Relaxed structures: I41/amd Sn(110) on I4/mmm ZrAl3(001)

5 cells of Sn(110) on 4 of ZrAl3(001), with [1-10] along [010]; the film is strained by +0.3% and −3.2% in the plane and +1.5% along its normal. The learned potential PET-MAD placed the film on the substrate, for up to three pairs of terminations. DFT then relaxed up to 6 Å on each side of the interface, with the rest of the substrate held and the rest of the film rigid, and the same atoms of each slab alone.

The interface (Al48Sn30Zr16), relaxed in r2SCAN+rVV10:
94
Lattice="-7.988 0 0 -3.994 -7.988 0 0 0 40.96" pbc="T T F"
Al -7.994 -5.992 6.616
Al -4 -5.992 6.616
Al -5.994 -3.995 6.617
Al -2 -3.995 6.617
Al -7.994 -1.998 6.616
Al -4 -1.998 6.616
Al -5.994 -0.001 6.617
Al -2 -0.001 6.617
Al -7.993 -3.994 8.721
Al -3.999 -3.994 8.721
Al -3.999 0 8.721
Al -0.005 0 8.721
Zr -9.989 -5.992 8.817
Zr -5.995 -5.992 8.817
Zr -5.995 -1.998 8.817
Zr -2.001 -1.998 8.817
Al -7.992 -5.992 10.851
Al -3.998 -5.992 10.851
Al -5.995 -3.994 10.85
Al -2.001 -3.994 10.85
Al -7.992 -1.998 10.851
Al -3.998 -1.998 10.851
Al -5.995 0 10.85
Al -2.001 0 10.85
Zr -9.985 -5.991 12.869
Zr -5.991 -5.991 12.869
Zr -5.991 -1.997 12.869
Zr -1.997 -1.997 12.869
Al -7.988 -3.994 12.981
Al -3.994 -3.994 12.981
Al -3.994 0 12.981
Al 0 0 12.981
Al -7.988 -5.991 15.123
Al -3.994 -5.991 15.123
Al -5.991 -3.994 15.123
Al -1.997 -3.994 15.123
Al -7.988 -1.997 15.123
Al -3.994 -1.997 15.123
Al -5.991 0 15.123
Al -1.997 0 15.123
Al -9.985 -5.989 17.24
Al -1.996 -1.999 17.24
Al -5.992 -5.987 17.251
Al -5.99 -1.999 17.253
Zr -3.994 -7.987 17.374
Zr -7.992 -3.991 17.378
Zr -3.99 -3.996 17.379
Zr -3.994 0 17.377
Al -9.987 -7.98 19.394
Al -7.993 -5.972 19.415
Al -3.989 -5.978 19.418
Al -5.991 -3.99 19.426
Al -1.996 -3.992 19.449
Al -7.99 -2.01 19.415
Al -3.989 -2.011 19.414
Al -1.995 -0.008 19.389
Zr -7.981 -7.983 21.396
Al -5.995 -6.028 21.421
Al -5.983 -1.952 21.429
Zr -0.006 -0.003 21.402
Al -9.974 -5.989 21.55
Zr -7.966 -3.978 21.526
Zr -4.013 -4 21.521
Al -2.011 -2 21.545
Sn -8.016 -6.28 23.835
Sn -5.98 -4.022 23.794
Sn -3.967 -1.698 23.822
Sn -3.995 -6.373 23.864
Sn -8.011 -1.697 23.857
Sn -10.001 -5.547 25.893
Sn -6.053 -0.738 25.913
Sn -5.967 -7.154 26.017
Sn -2.032 -2.371 25.955
Sn -5.859 -3.817 26.648
Sn -8.141 -6.682 28.105
Sn -4.121 -1.829 28.142
Sn -4.047 -5.409 28.248
Sn -8.089 -0.431 28.195
Sn -8.185 -3.505 28.253
Sn -10.159 -7.441 30.282
Sn -6.165 -5.844 30.282
Sn -2.171 -4.246 30.282
Sn -6.165 -2.648 30.282
Sn -2.171 -1.051 30.282
Sn -4.167 -6.654 32.425
Sn -8.161 -5.057 32.425
Sn -4.167 -3.459 32.425
Sn -8.161 -1.862 32.425
Sn -4.167 -0.264 32.425
Sn -6.165 -7.448 34.462
Sn -10.159 -5.851 34.462
Sn -6.165 -4.253 34.462
Sn -2.171 -2.656 34.462
Sn -6.165 -1.058 34.462

The strained slab of I41/amd Sn(110) alone (Sn30), relaxed in r2SCAN+rVV10:
30
Lattice="-7.988 0 0 -3.994 -7.988 0 0 0 24" pbc="T T F"
Sn -3.806 -7.047 6.788
Sn -7.798 -5.45 6.789
Sn -3.805 -3.852 6.788
Sn -7.799 -2.254 6.788
Sn -3.804 -0.657 6.789
Sn -10.009 -5.598 8.749
Sn -6.015 -0.804 8.75
Sn -6.014 -7.195 8.752
Sn -6.014 -3.999 8.75
Sn -2.021 -2.402 8.75
Sn -8.048 -6.913 10.985
Sn -4.054 -5.315 10.985
Sn -8.048 -3.718 10.985
Sn -4.054 -2.12 10.985
Sn -8.048 -0.523 10.985
Sn -10.198 -7.26 13.014
Sn -6.204 -5.663 13.014
Sn -2.21 -4.065 13.014
Sn -6.204 -2.467 13.014
Sn -2.21 -0.87 13.014
Sn -4.206 -6.473 15.157
Sn -8.2 -4.876 15.157
Sn -4.206 -3.278 15.157
Sn -8.2 -1.681 15.157
Sn -4.206 -0.083 15.157
Sn -6.204 -7.267 17.194
Sn -10.198 -5.67 17.194
Sn -6.204 -4.072 17.194
Sn -2.21 -2.475 17.194
Sn -6.204 -0.877 17.194

The interface (Al48Sn30Zr16), relaxed in r2SCAN+rVV10:
94
Lattice="-7.988 0 0 -3.994 -7.988 0 0 0 40.96" pbc="T T F"
Al -9.988 -5.99 6.69
Al -5.994 -5.99 6.69
Al -5.994 -1.996 6.69
Al -2 -1.996 6.69
Zr -7.989 -3.996 6.862
Zr -3.995 -3.996 6.862
Zr -3.996 -0.002 6.862
Zr -0.002 -0.002 6.862
Al -7.988 -5.992 8.817
Al -3.994 -5.992 8.817
Al -9.984 -3.993 8.817
Al -5.99 -3.993 8.817
Al -7.988 -1.998 8.817
Al -3.994 -1.998 8.817
Al -5.99 0.001 8.817
Al -1.996 0.001 8.817
Zr -7.984 -3.996 10.833
Zr -3.99 -3.996 10.833
Zr -7.984 -0.002 10.833
Zr -3.99 -0.002 10.833
Al -9.982 -5.993 11.002
Al -5.988 -5.993 11.002
Al -5.988 -1.999 11.002
Al -1.994 -1.999 11.002
Al -7.988 -5.991 13.092
Al -3.994 -5.991 13.092
Al -5.991 -3.994 13.092
Al -1.997 -3.994 13.092
Al -7.988 -1.997 13.092
Al -3.994 -1.997 13.092
Al -5.991 0 13.092
Al -1.997 0 13.092
Al -7.988 -3.994 15.234
Al -3.994 -3.994 15.234
Al -3.994 0 15.234
Al 0 0 15.234
Zr -9.985 -5.991 15.346
Zr -5.991 -5.991 15.346
Zr -5.991 -1.997 15.346
Zr -1.997 -1.997 15.346
Al -7.99 -5.987 17.364
Al -3.997 -5.992 17.365
Al -5.992 -3.99 17.372
Al -2.005 -3.99 17.369
Al -7.992 -1.996 17.373
Al -3.997 -2 17.372
Al -5.984 -0.004 17.369
Al -2.006 -0.003 17.371
Zr -9.988 -5.991 19.429
Zr -6 -5.99 19.44
Al -7.997 -7.985 19.466
Al -7.999 -3.982 19.458
Al -3.999 -3.999 19.46
Zr -5.991 -2.006 19.463
Zr -2.012 -1.987 19.462
Al -7.99 -0.008 19.454
Al -3.976 -6.067 21.497
Al -8.024 -5.924 21.511
Al -3.996 -2.007 21.542
Al -6.055 -7.95 21.639
Al -5.969 -4.02 21.64
Al -2.049 -4.002 21.608
Al -8.002 -1.972 21.551
Al -5.946 0.001 21.612
Sn -8.039 -3.752 23.678
Sn -7.98 -0.081 23.65
Sn -4.106 -4.797 23.884
Sn -7.914 -6.877 24.039
Sn -4.038 -1.827 24.229
Sn -10.084 -7.45 25.977
Sn -5.979 -5.863 26.01
Sn -9.986 -4.303 25.95
Sn -6.157 -2.738 25.989
Sn -1.873 -1.063 26
Sn -4.044 -6.695 28.139
Sn -8.02 -5.141 28.123
Sn -4.051 -3.488 28.102
Sn -4.016 -0.345 28.101
Sn -8.02 -1.937 28.16
Sn -6.038 -7.497 30.171
Sn -10.032 -5.9 30.171
Sn -6.038 -4.302 30.171
Sn -2.044 -2.704 30.171
Sn -6.038 -1.107 30.171
Sn -8.033 -6.71 32.314
Sn -4.039 -5.113 32.314
Sn -8.033 -3.515 32.314
Sn -4.039 -1.918 32.314
Sn -8.033 -0.32 32.314
Sn -10.032 -7.504 34.351
Sn -6.038 -5.907 34.351
Sn -10.032 -4.309 34.351
Sn -6.038 -2.711 34.351
Sn -2.044 -1.114 34.351
